Relaxed structures from a DFT study of these cases:
- the reaction Ni(CH3)* + Cl* + CH4(g) → Ni(CH3)2* + HCl(g) at a top Ni atom (originally bonded to 5 Cl) on NiCl2(10-14)
- a top Ni atom (originally bonded to 5 Cl) carrying 1 CH3 (the surface has 1 Cl fewer) on NiCl2(10-14)
- a top Ni atom (originally bonded to 5 Cl) carrying 2 CH3 (the surface has 2 Cl fewer) on NiCl2(10-14)
- the reaction Ni(CH3)2* → Ni vacancy + Ni(CH3)2(g) at a top Ni atom (originally bonded to 5 Cl) on NiCl2(10-14)
- the reaction Ni* + 2 Cl* → Ni vacancy + NiCl2(g) at a top Ni atom (originally bonded to 5 Cl) on NiCl2(10-14)
- the reaction Ni* + 2 Cl* + 2 CH4(g) → Ni vacancy + Ni(CH3)2(g) + 2 HCl(g) at a top Ni atom (originally bonded to 5 Cl) on NiCl2(10-14)
- the etch reaction NiCl2(s) + 2 CH4(g) → Ni(CH3)2(g) + 2 HCl(g) of bulk NiCl2 (R-3m)

They can include metastable forms and reference structures, such as a clean host or a free molecule. Learned potentials proposed many of the starting structures, and made any amorphous part.

A slab (2 C, 46 Cl, 6 H and 24 Ni atoms, net moment 48 μB), relaxed in r2SCAN+rVV10 with the first 18 atoms held:
78
Lattice="12.4831 0 0 -4.6805 11.5724 0 0 0 27.5" pbc="T T F"
Cl 9.55 1.821 6
Cl 6.689 3.749 6
Cl 3.828 5.678 6
Cl 0.968 7.607 6
Cl -1.893 9.536 6
Cl 7.73 11.464 6
Cl 4.924 1.132 6.312
Cl 2.064 3.06 6.312
Cl -0.797 4.989 6.312
Cl 8.825 6.918 6.312
Cl 5.965 8.847 6.312
Cl 3.104 10.775 6.312
Ni 7.295 1.563 6.384
Ni 4.435 3.492 6.384
Ni 1.574 5.42 6.384
Ni -1.287 7.349 6.384
Ni 8.336 9.278 6.384
Ni 5.475 11.207 6.384
Cl 2.546 0.638 8.734
Ni 4.877 1.061 8.71
Cl 7.238 1.474 8.7
Ni 1.986 2.962 8.727
Cl 4.355 3.388 8.695
Cl 1.482 5.301 8.708
Cl 6.399 6.456 8.734
Ni 8.763 6.809 8.727
Cl -1.363 7.219 8.708
Ni 5.917 8.776 8.71
Cl 8.27 9.165 8.696
Ni 3.074 10.731 8.703
Cl 5.415 11.12 8.7
Cl -0.364 2.555 8.788
Cl 9.267 4.478 8.788
Ni -0.877 4.871 8.757
Cl 3.554 8.409 8.773
Cl 0.742 10.305 8.773
Cl 0.201 0.111 11.075
Ni 2.509 0.574 11.126
Cl 4.851 0.983 11.103
Cl 1.967 2.885 11.098
Cl 6.789 4.085 11.075
Cl 3.979 5.98 11.135
Ni 6.353 6.398 11.126
Cl 8.699 6.763 11.098
Cl 1.17 7.907 11.146
Cl 5.854 8.723 11.102
Cl -1.67 9.789 11.135
Cl 9.671 2 11.242
Ni -0.421 2.44 11.226
Ni 9.181 4.382 11.226
Cl -0.949 4.764 11.164
Ni 3.519 8.296 11.154
Ni 0.65 10.231 11.154
Cl 3.035 10.673 11.183
H 7.034 2.236 12.642
H 6.198 11.21 12.642
Ni 8.71 0.576 12.99
Ni 6.691 3.979 13.407
Ni -4.54 11.552 13.406
Cl 2.512 0.425 13.532
Cl -0.299 2.245 13.541
Cl 8.955 4.421 13.541
Ni 3.89 5.852 13.456
Cl 6.214 6.346 13.531
Ni 1.059 7.742 13.462
Ni -1.754 9.658 13.456
C 7.166 1.694 13.587
Cl 3.415 8.213 13.558
Cl 0.613 10.103 13.558
C 5.643 11.135 13.586
Cl 4.472 3.674 13.845
Cl 1.649 5.568 13.83
Cl -1.178 7.474 13.83
Cl 8.491 9.381 13.844
H 6.243 1.216 13.901
H 5.545 10.102 13.904
H 10.628 0.226 14.402
H 7.667 2.221 14.405

A slab (2 C, 46 Cl, 6 H and 24 Ni atoms, net moment 46 μB), relaxed in r2SCAN+rVV10 with the first 18 atoms held:
78
Lattice="12.4831 0 0 -4.6805 11.5724 0 0 0 27.5" pbc="T T F"
Cl 9.55 1.821 6
Cl 6.689 3.749 6
Cl 3.828 5.678 6
Cl 0.968 7.607 6
Cl -1.893 9.536 6
Cl 7.73 11.464 6
Cl 4.924 1.132 6.312
Cl 2.064 3.06 6.312
Cl -0.797 4.989 6.312
Cl 8.825 6.918 6.312
Cl 5.965 8.847 6.312
Cl 3.104 10.775 6.312
Ni 7.295 1.563 6.384
Ni 4.435 3.492 6.384
Ni 1.574 5.42 6.384
Ni -1.287 7.349 6.384
Ni 8.336 9.278 6.384
Ni 5.475 11.207 6.384
Ni 4.871 1.048 8.71
Cl 7.228 1.457 8.699
Ni 2.001 2.972 8.724
Cl 4.359 3.388 8.701
Ni -0.86 4.895 8.734
Cl 1.497 5.312 8.706
Ni 8.765 6.822 8.725
Cl -1.36 7.235 8.707
Ni 5.906 8.764 8.71
Cl 8.267 9.165 8.703
Cl 0.693 10.286 8.745
Ni 3.044 10.689 8.703
Cl 5.401 11.103 8.701
Cl 2.523 0.646 8.758
Cl -0.348 2.574 8.772
Cl 9.278 4.495 8.762
Cl 6.412 6.436 8.757
Cl 3.552 8.357 8.75
Ni 2.497 0.588 11.148
Cl 4.85 0.98 11.099
Cl 1.962 2.909 11.12
Cl 6.852 4.016 11.142
Ni 9.209 4.4 11.149
Cl -0.92 4.813 11.147
Cl 8.718 6.742 11.126
Ni 3.507 8.295 11.134
Cl 5.851 8.723 11.095
Ni 0.649 10.216 11.131
Cl 2.99 10.626 11.093
Cl 0.138 0.159 11.157
Cl 9.732 2.079 11.223
Ni -0.391 2.487 11.175
Cl 4.015 5.963 11.192
Ni 6.37 6.378 11.152
Cl 1.153 7.877 11.169
Cl -1.698 9.815 11.188
H 5.459 11.283 12.64
Ni 6.752 4.176 13.427
Ni 0.275 0.133 13.484
Ni 3.957 5.906 13.513
Ni 1.086 7.782 13.493
Ni -1.726 9.734 13.514
Cl 2.572 0.54 13.569
Ni 9.683 1.905 13.609
Cl -0.416 2.325 13.599
Cl 9.037 4.211 13.575
Cl 6.29 6.469 13.575
Cl 3.443 8.252 13.556
Cl 0.637 10.149 13.555
C 9.876 0 13.66
Cl 4.625 3.717 13.927
Cl 1.714 5.606 13.909
Cl -1.162 7.542 13.912
H 4.259 11.092 13.946
Cl 8.489 9.551 13.97
H 5.959 11.251 14.381
H 8.181 1.775 15.517
C 9.275 1.772 15.473
H 9.682 2.689 15.899
H 9.661 0.897 15.988

A slab (2 C, 46 Cl, 6 H and 24 Ni atoms, net moment 46 μB), relaxed in r2SCAN+rVV10 with the first 18 atoms held:
78
Lattice="12.4831 0 0 -4.6805 11.5724 0 0 0 27.5" pbc="T T F"
Cl 9.55 1.821 6
Cl 6.689 3.749 6
Cl 3.828 5.678 6
Cl 0.968 7.607 6
Cl -1.893 9.536 6
Cl 7.73 11.464 6
Cl 4.924 1.132 6.312
Cl 2.064 3.06 6.312
Cl -0.797 4.989 6.312
Cl 8.825 6.918 6.312
Cl 5.965 8.847 6.312
Cl 3.104 10.775 6.312
Ni 7.295 1.563 6.384
Ni 4.435 3.492 6.384
Ni 1.574 5.42 6.384
Ni -1.287 7.349 6.384
Ni 8.336 9.278 6.384
Ni 5.475 11.207 6.384
Ni 4.868 1.048 8.71
Cl 7.225 1.457 8.7
Ni 2 2.965 8.727
Cl 4.357 3.388 8.703
Ni -0.862 4.894 8.736
Cl 1.496 5.304 8.708
Ni 8.768 6.826 8.724
Cl -1.358 7.235 8.706
Cl 3.554 8.355 8.748
Ni 5.909 8.768 8.706
Cl 8.27 9.171 8.7
Cl 0.692 10.286 8.749
Ni 3.045 10.688 8.702
Cl 5.402 11.106 8.699
Cl 2.522 0.647 8.756
Cl -0.355 2.57 8.768
Cl 9.28 4.496 8.777
Cl 6.417 6.44 8.757
Cl 0.122 0.142 11.147
Cl 4.85 0.983 11.096
Cl 1.944 2.898 11.128
Cl -0.914 4.81 11.15
Ni 6.375 6.396 11.148
Cl 8.724 6.769 11.119
Ni 3.509 8.293 11.129
Cl 5.856 8.725 11.094
Ni 0.653 10.22 11.133
Cl 3.004 10.62 11.087
Ni 2.487 0.584 11.16
Cl 9.723 2.083 11.248
Ni -0.411 2.472 11.156
Cl 6.863 4.046 11.159
Ni 9.219 4.425 11.179
Cl 4.022 5.964 11.191
Cl 1.153 7.879 11.169
Cl -1.697 9.818 11.195
H 7.382 1.591 12.698
Ni 0.309 0.114 13.434
Ni 6.785 4.19 13.478
Ni 3.954 5.914 13.515
Ni 1.09 7.785 13.492
Cl 3.451 8.262 13.55
Ni -1.724 9.743 13.517
Cl 2.607 0.542 13.588
Ni 9.595 1.993 13.643
Cl -0.502 2.253 13.575
Cl 9.07 4.349 13.607
Cl 6.304 6.465 13.57
Cl 0.641 10.145 13.554
C 7.779 1.386 13.696
H 7.774 0.309 13.872
Cl 1.712 5.614 13.916
Cl -1.163 7.551 13.912
Cl 8.481 9.542 13.932
Cl 4.644 3.746 13.975
H 7.172 1.858 14.474
C 9.612 1.621 15.524
H 9.788 0.548 15.639
H 10.461 2.197 15.892
H 8.702 1.906 16.044

A slab (2 C, 46 Cl, 6 H and 24 Ni atoms, net moment 46 μB), relaxed in r2SCAN+rVV10 with the first 18 atoms held:
78
Lattice="12.4831 0 0 -4.6805 11.5724 0 0 0 27.5" pbc="T T F"
Cl 9.55 1.821 6
Cl 6.689 3.749 6
Cl 3.828 5.678 6
Cl 0.968 7.607 6
Cl -1.893 9.536 6
Cl 7.73 11.464 6
Cl 4.924 1.132 6.312
Cl 2.064 3.06 6.312
Cl -0.797 4.989 6.312
Cl 8.825 6.918 6.312
Cl 5.965 8.847 6.312
Cl 3.104 10.775 6.312
Ni 7.295 1.563 6.384
Ni 4.435 3.492 6.384
Ni 1.574 5.42 6.384
Ni -1.287 7.349 6.384
Ni 8.336 9.278 6.384
Ni 5.475 11.207 6.384
Ni 4.87 1.046 8.713
Cl 7.225 1.453 8.701
Cl -0.351 2.568 8.75
Ni 1.998 2.969 8.723
Cl 4.357 3.384 8.702
Ni -0.862 4.893 8.724
Cl 1.495 5.306 8.706
Ni 8.765 6.823 8.723
Cl -1.362 7.234 8.706
Ni 5.906 8.765 8.713
Cl 8.265 9.166 8.703
Ni 3.045 10.688 8.711
Cl 5.401 11.099 8.701
Cl 2.525 0.646 8.754
Cl 9.274 4.495 8.75
Cl 6.413 6.442 8.754
Cl 3.553 8.36 8.753
Cl 0.696 10.286 8.755
Cl 0.129 0.151 11.12
Ni 2.484 0.581 11.146
Cl 4.841 0.978 11.11
Ni -0.42 2.471 11.139
Cl 1.94 2.898 11.122
Cl 6.853 4.034 11.121
Ni 9.209 4.395 11.139
Cl -0.926 4.798 11.131
Ni 6.369 6.379 11.147
Cl 8.721 6.743 11.122
Ni 3.503 8.285 11.14
Cl 5.852 8.713 11.109
Ni 0.645 10.211 11.14
Cl 2.999 10.618 11.113
Cl 9.71 2.058 11.161
Cl 4.015 5.958 11.176
Cl 1.149 7.874 11.163
Cl -1.706 9.814 11.176
H 7.222 2.013 13.036
H 5.92 11.307 13.033
Ni 0.221 0.095 13.456
Ni 6.766 4.1 13.456
Ni 3.942 5.869 13.505
Ni 1.066 7.754 13.486
Ni -1.76 9.71 13.503
Cl 2.514 0.525 13.564
Ni 9.602 1.896 13.552
Cl -0.526 2.299 13.577
Cl 9.09 4.23 13.578
Cl 6.306 6.388 13.564
Cl 3.436 8.218 13.562
Cl 0.608 10.124 13.56
C 9.974 0.044 13.887
H 7.409 0.512 13.934
C 7.745 1.543 13.886
Cl 1.694 5.581 13.892
Cl -1.184 7.517 13.892
H 4.464 10.917 13.941
Cl 4.615 3.699 13.959
Cl 8.458 9.521 13.957
H 10.52 0.034 14.838
H 7.532 2.04 14.84

A slab (2 C, 46 Cl, 6 H and 24 Ni atoms, net moment 46 μB), relaxed in r2SCAN+rVV10 with the first 18 atoms held:
78
Lattice="12.4831 0 0 -4.6805 11.5724 0 0 0 27.5" pbc="T T F"
Cl 9.55 1.821 6
Cl 6.689 3.749 6
Cl 3.828 5.678 6
Cl 0.968 7.607 6
Cl -1.893 9.536 6
Cl 7.73 11.464 6
Cl 4.924 1.132 6.312
Cl 2.064 3.06 6.312
Cl -0.797 4.989 6.312
Cl 8.825 6.918 6.312
Cl 5.965 8.847 6.312
Cl 3.104 10.775 6.312
Ni 7.295 1.563 6.384
Ni 4.435 3.492 6.384
Ni 1.574 5.42 6.384
Ni -1.287 7.349 6.384
Ni 8.336 9.278 6.384
Ni 5.475 11.207 6.384
Ni 4.875 1.054 8.712
Cl 7.236 1.461 8.7
Ni 2.016 2.987 8.716
Cl 4.381 3.398 8.694
Ni -0.865 4.905 8.747
Cl 1.499 5.327 8.7
Ni 8.769 6.811 8.743
Cl -1.369 7.24 8.704
Cl 3.552 8.35 8.734
Ni 5.905 8.769 8.706
Cl 8.264 9.163 8.705
Cl 0.685 10.289 8.735
Ni 3.04 10.687 8.693
Cl 5.404 11.105 8.699
Cl 2.529 0.659 8.767
Cl -0.339 2.591 8.788
Cl 6.414 6.431 8.769
Cl 9.278 4.477 8.853
Cl 4.865 0.986 11.1
Cl 2.044 2.957 11.084
Cl -0.903 4.886 11.148
Ni 6.37 6.422 11.14
Cl 8.709 6.763 11.145
Ni 3.49 8.302 11.114
Cl 5.839 8.736 11.093
Ni 0.635 10.22 11.122
Cl 2.983 10.612 11.057
Cl 0.178 0.231 11.233
Ni 2.508 0.615 11.165
Ni -0.32 2.574 11.181
Cl 4.016 5.972 11.194
Cl 1.138 7.877 11.156
Cl -1.709 9.832 11.165
Cl 6.853 4.049 11.253
Ni 9.251 4.399 11.299
Cl 9.843 2.08 11.444
H 8.12 0.784 13.279
Cl -0.166 2.646 13.521
Ni 6.767 4.285 13.533
Ni 3.914 5.953 13.512
Ni 1.033 7.808 13.474
Cl 3.413 8.264 13.541
Ni -1.814 9.752 13.481
Cl 0.602 10.146 13.539
Ni 0.131 0.278 13.572
Cl 2.554 0.531 13.578
Cl 6.264 6.516 13.573
H 4.356 10.856 13.608
Ni 10.451 1.327 13.656
Cl 8.98 4.331 13.707
C 8.878 0.317 13.914
Cl 1.685 5.638 13.906
Cl -1.217 7.557 13.869
Cl 8.399 9.576 13.852
Cl 4.639 3.785 14.007
H 8.573 0.346 14.962
C 11.137 0.532 15.259
H 12.251 0.455 15.41
H 6.03 11.144 15.535
H 10.868 1.299 15.994

A slab (2 C, 46 Cl, 6 H and 24 Ni atoms, net moment 46 μB), relaxed in r2SCAN+rVV10 with the first 18 atoms held:
78
Lattice="12.4831 0 0 -4.6805 11.5724 0 0 0 27.5" pbc="T T F"
Cl 9.55 1.821 6
Cl 6.689 3.749 6
Cl 3.828 5.678 6
Cl 0.968 7.607 6
Cl -1.893 9.536 6
Cl 7.73 11.464 6
Cl 4.924 1.132 6.312
Cl 2.064 3.06 6.312
Cl -0.797 4.989 6.312
Cl 8.825 6.918 6.312
Cl 5.965 8.847 6.312
Cl 3.104 10.775 6.312
Ni 7.295 1.563 6.384
Ni 4.435 3.492 6.384
Ni 1.574 5.42 6.384
Ni -1.287 7.349 6.384
Ni 8.336 9.278 6.384
Ni 5.475 11.207 6.384
Ni 4.874 1.053 8.713
Cl 7.234 1.461 8.701
Ni 2.016 2.985 8.715
Cl 4.384 3.396 8.694
Ni -0.865 4.903 8.746
Cl 1.5 5.325 8.7
Ni 8.767 6.809 8.743
Cl -1.371 7.239 8.704
Cl 3.553 8.35 8.733
Ni 5.904 8.768 8.706
Cl 8.26 9.162 8.704
Cl 0.685 10.29 8.734
Ni 3.04 10.686 8.694
Cl 5.401 11.108 8.699
Cl 2.529 0.66 8.764
Cl -0.341 2.59 8.787
Cl 6.415 6.426 8.769
Cl 9.276 4.475 8.852
Cl 4.864 0.984 11.102
Cl 2.044 2.955 11.083
Cl -0.903 4.885 11.145
Ni 6.368 6.421 11.14
Cl 8.709 6.76 11.144
Ni 3.489 8.302 11.114
Cl 5.841 8.734 11.091
Ni 0.635 10.22 11.122
Cl 2.984 10.612 11.059
Cl 0.176 0.23 11.228
Ni 2.506 0.615 11.166
Ni -0.32 2.572 11.179
Cl 4.013 5.973 11.193
Cl 1.134 7.879 11.155
Cl -1.712 9.834 11.164
Cl 6.85 4.049 11.253
Ni 9.25 4.397 11.299
Cl 9.841 2.079 11.44
H 8.11 0.796 13.276
Cl -0.168 2.643 13.519
Ni 6.766 4.282 13.532
Ni 3.911 5.954 13.511
Ni 1.033 7.809 13.474
Cl 3.411 8.266 13.541
Ni -1.82 9.752 13.48
Cl 0.599 10.147 13.539
Ni 0.126 0.272 13.562
Cl 2.548 0.527 13.581
Cl 6.263 6.515 13.572
H 4.335 10.863 13.615
Ni 10.446 1.327 13.65
Cl 8.979 4.327 13.706
Cl 8.392 9.571 13.849
C 8.865 0.327 13.913
Cl 1.682 5.639 13.908
Cl -1.219 7.559 13.866
Cl 4.637 3.784 14.005
H 8.561 0.365 14.961
C 11.125 0.527 15.254
H 12.238 0.452 15.403
H 6.02 11.137 15.525
H 10.852 1.289 15.994

A slab (2 C, 46 Cl, 6 H and 24 Ni atoms, net moment 46 μB), relaxed in r2SCAN+rVV10 with the first 18 atoms held:
78
Lattice="12.4831 0 0 -4.6805 11.5724 0 0 0 27.5" pbc="T T F"
Cl 9.55 1.821 6
Cl 6.689 3.749 6
Cl 3.828 5.678 6
Cl 0.968 7.607 6
Cl -1.893 9.536 6
Cl 7.73 11.464 6
Cl 4.924 1.132 6.312
Cl 2.064 3.06 6.312
Cl -0.797 4.989 6.312
Cl 8.825 6.918 6.312
Cl 5.965 8.847 6.312
Cl 3.104 10.775 6.312
Ni 7.295 1.563 6.384
Ni 4.435 3.492 6.384
Ni 1.574 5.42 6.384
Ni -1.287 7.349 6.384
Ni 8.336 9.278 6.384
Ni 5.475 11.207 6.384
Ni 4.874 1.053 8.713
Cl 7.233 1.461 8.7
Ni 2.015 2.985 8.717
Cl 4.383 3.397 8.694
Ni -0.864 4.903 8.748
Cl 1.499 5.325 8.7
Ni 8.768 6.81 8.744
Cl -1.37 7.239 8.704
Cl 3.552 8.35 8.733
Ni 5.904 8.769 8.705
Cl 8.262 9.162 8.704
Cl 0.683 10.29 8.733
Ni 3.04 10.686 8.694
Cl 5.402 11.108 8.699
Cl 2.53 0.66 8.764
Cl -0.341 2.589 8.79
Cl 6.415 6.428 8.77
Cl 9.277 4.477 8.854
Cl 4.866 0.986 11.101
Cl 2.045 2.957 11.085
Cl -0.903 4.886 11.149
Ni 6.37 6.423 11.141
Cl 8.709 6.763 11.146
Ni 3.49 8.303 11.114
Cl 5.841 8.736 11.091
Ni 0.636 10.22 11.121
Cl 2.98 10.614 11.057
Cl 0.181 0.23 11.234
Ni 2.509 0.617 11.167
Ni -0.32 2.573 11.182
Cl 4.017 5.972 11.196
Cl 1.137 7.879 11.157
Cl -1.708 9.835 11.167
Cl 6.853 4.051 11.257
Ni 9.252 4.399 11.302
Cl 9.843 2.079 11.448
H 8.118 0.802 13.313
Cl -0.165 2.644 13.524
Ni 6.769 4.288 13.536
Ni 3.914 5.956 13.513
Ni 1.035 7.807 13.474
Cl 3.415 8.267 13.541
Ni -1.812 9.753 13.484
Cl 0.603 10.147 13.54
H 4.366 10.862 13.533
Ni 0.136 0.276 13.572
Cl 2.558 0.53 13.582
Cl 6.265 6.518 13.574
Ni 10.455 1.321 13.66
Cl 8.982 4.334 13.71
C 8.887 0.3 13.907
Cl 1.686 5.638 13.911
Cl -1.216 7.559 13.87
Cl 8.402 9.575 13.852
Cl 4.64 3.788 14.01
H 8.598 0.259 14.958
C 11.14 0.52 15.259
H 12.254 0.46 15.412
H 6.047 11.123 15.524
H 10.856 1.275 16.001

A molecule (2 C, 6 H and 1 Ni atoms), relaxed in r2SCAN+rVV10:
9
pbc="F F F"
Ni 0.494 -0.94 -0.022
C 0.021 0.066 -1.455
H 0.398 -0.578 -2.27
H -1.061 0.182 -1.539
H 0.529 1.031 -1.474
C -0.037 -0.034 1.456
H 0.302 -0.736 2.239
H 0.475 0.924 1.564
H -1.12 0.085 1.502

A molecule (2 C, 6 H and 1 Ni atoms, net moment 2 μB), relaxed in r2SCAN+rVV10:
9
pbc="F F F"
Ni 0.009 -0.173 0.636
C -0.713 -1.607 -0.424
H -1.099 -2.377 0.254
H -1.53 -1.257 -1.057
H 0.061 -2.05 -1.055
C 0.713 1.605 0.431
H 1.139 1.92 1.391
H 1.498 1.633 -0.327
H -0.078 2.305 0.151
